Relaxed structures: Fm-3m ZrO2(110) on F-43m BeTe(110)

4 cells of ZrO2(110) on 3 of BeTe(110), with [1-10] along [1-1-2]; the film is strained by −3.8% and −3.8% in the plane and +3.3% along its normal. The learned potential PET-MAD placed the film on the substrate, for up to three pairs of terminations. DFT then relaxed up to 6 Å on each side of the interface, with the rest of the substrate held and the rest of the film rigid, and the same atoms of each slab alone.

The strained slab of Fm-3m ZrO2(110) alone (88 O and 44 Zr atoms), relaxed in r2SCAN+rVV10:
132
Lattice="3.9915 5.6448 0 -7.983 5.6448 0 0 0 33.6" pbc="T T F"
O -0.784 2.649 7.114
O -4.777 5.471 7.113
O -0.481 6.668 7.632
O -4.474 9.489 7.631
O 1.467 5.291 7.786
O -2.525 8.114 7.786
Zr -2.436 1.784 7.931
Zr -0.519 4.494 7.931
Zr -6.427 4.606 7.93
Zr -4.511 7.317 7.931
O -2.611 3.941 8.03
O -6.603 6.764 8.03
Zr 2.525 4.543 9.321
Zr -1.467 7.365 9.321
O -1.302 1.135 9.539
O 0.47 3.642 9.539
O -5.294 3.957 9.539
O -3.521 6.464 9.538
O -1.276 5.308 9.783
O 0.536 7.871 9.783
O -5.268 8.131 9.783
O -3.456 10.693 9.782
Zr 0.739 1.571 9.87
Zr -3.252 4.394 9.87
O 1.805 5.051 11.386
O -2.187 7.874 11.386
O -2.237 3.676 11.541
O -6.228 6.498 11.541
Zr -0.252 4.455 11.597
Zr 1.682 7.19 11.597
Zr -4.243 7.278 11.597
Zr -2.309 10.012 11.597
O -0.23 2.257 11.656
O -4.221 5.08 11.656
O -0.203 6.472 11.794
O -4.194 9.294 11.794
Zr 0.717 1.587 13.451
O 0.697 3.718 13.451
Zr -3.274 4.41 13.451
Zr 2.713 4.41 13.451
O -1.259 5.102 13.451
O -3.294 6.541 13.451
O 2.693 6.541 13.451
Zr -1.279 7.232 13.451
O -5.25 7.924 13.451
O 0.737 7.924 13.451
O -1.299 9.363 13.451
O -3.255 10.747 13.451
O -0.261 2.28 15.307
O -2.297 3.718 15.307
Zr -0.281 4.41 15.307
O -4.252 5.102 15.307
O 1.735 5.102 15.307
O -6.288 6.541 15.307
O -0.301 6.541 15.307
Zr -4.272 7.232 15.307
Zr 1.715 7.232 15.307
O -2.257 7.924 15.307
O -4.292 9.363 15.307
Zr -2.277 10.055 15.307
Zr 0.717 1.587 17.162
O 0.697 3.718 17.163
Zr -3.274 4.41 17.162
Zr 2.713 4.41 17.162
O -1.259 5.102 17.163
O -3.294 6.541 17.163
O 2.693 6.541 17.163
Zr -1.279 7.232 17.162
O -5.25 7.924 17.163
O 0.737 7.924 17.163
O -1.299 9.363 17.163
O -3.255 10.747 17.163
O -0.261 2.28 19.019
O -2.297 3.718 19.018
Zr -0.281 4.41 19.018
O -4.252 5.102 19.019
O 1.735 5.102 19.019
O -6.288 6.541 19.018
O -0.301 6.541 19.018
Zr -4.272 7.232 19.018
Zr 1.715 7.232 19.018
O -2.257 7.924 19.019
O -4.292 9.363 19.018
Zr -2.277 10.055 19.018
Zr 0.717 1.587 20.874
O 0.697 3.718 20.874
Zr -3.274 4.41 20.874
Zr 2.713 4.41 20.874
O -1.259 5.102 20.875
O -3.294 6.541 20.874
O 2.693 6.541 20.874
Zr -1.279 7.232 20.874
O -5.25 7.924 20.875
O 0.737 7.924 20.875
O -1.299 9.363 20.874
O -3.255 10.747 20.875
O -0.255 2.276 22.722
O -2.287 3.713 22.721
Zr -0.279 4.408 22.656
O -4.246 5.098 22.722
O 1.741 5.098 22.722
O -6.279 6.535 22.721
O -0.292 6.535 22.721
Zr -4.271 7.231 22.656
Zr 1.716 7.231 22.656
O -2.251 7.921 22.722
O -4.283 9.358 22.721
Zr -2.275 10.053 22.656
O 0.695 3.721 24.564
O -1.27 5.111 24.569
O -3.297 6.544 24.564
O 2.69 6.544 24.564
O -5.262 7.933 24.569
O 0.726 7.933 24.569
O -1.301 9.366 24.564
O -3.266 10.756 24.569
Zr 0.713 1.59 24.734
Zr -3.278 4.413 24.734
Zr 2.709 4.413 24.734
Zr -1.282 7.235 24.734
Zr -0.284 4.411 26.214
Zr -4.276 7.233 26.214
Zr 1.711 7.233 26.214
Zr -2.28 10.056 26.214
O -0.287 2.296 26.472
O -2.267 3.697 26.48
O -4.279 5.118 26.472
O 1.709 5.118 26.472
O -6.258 6.52 26.48
O -0.271 6.52 26.48
O -2.283 7.94 26.472
O -4.262 9.342 26.48
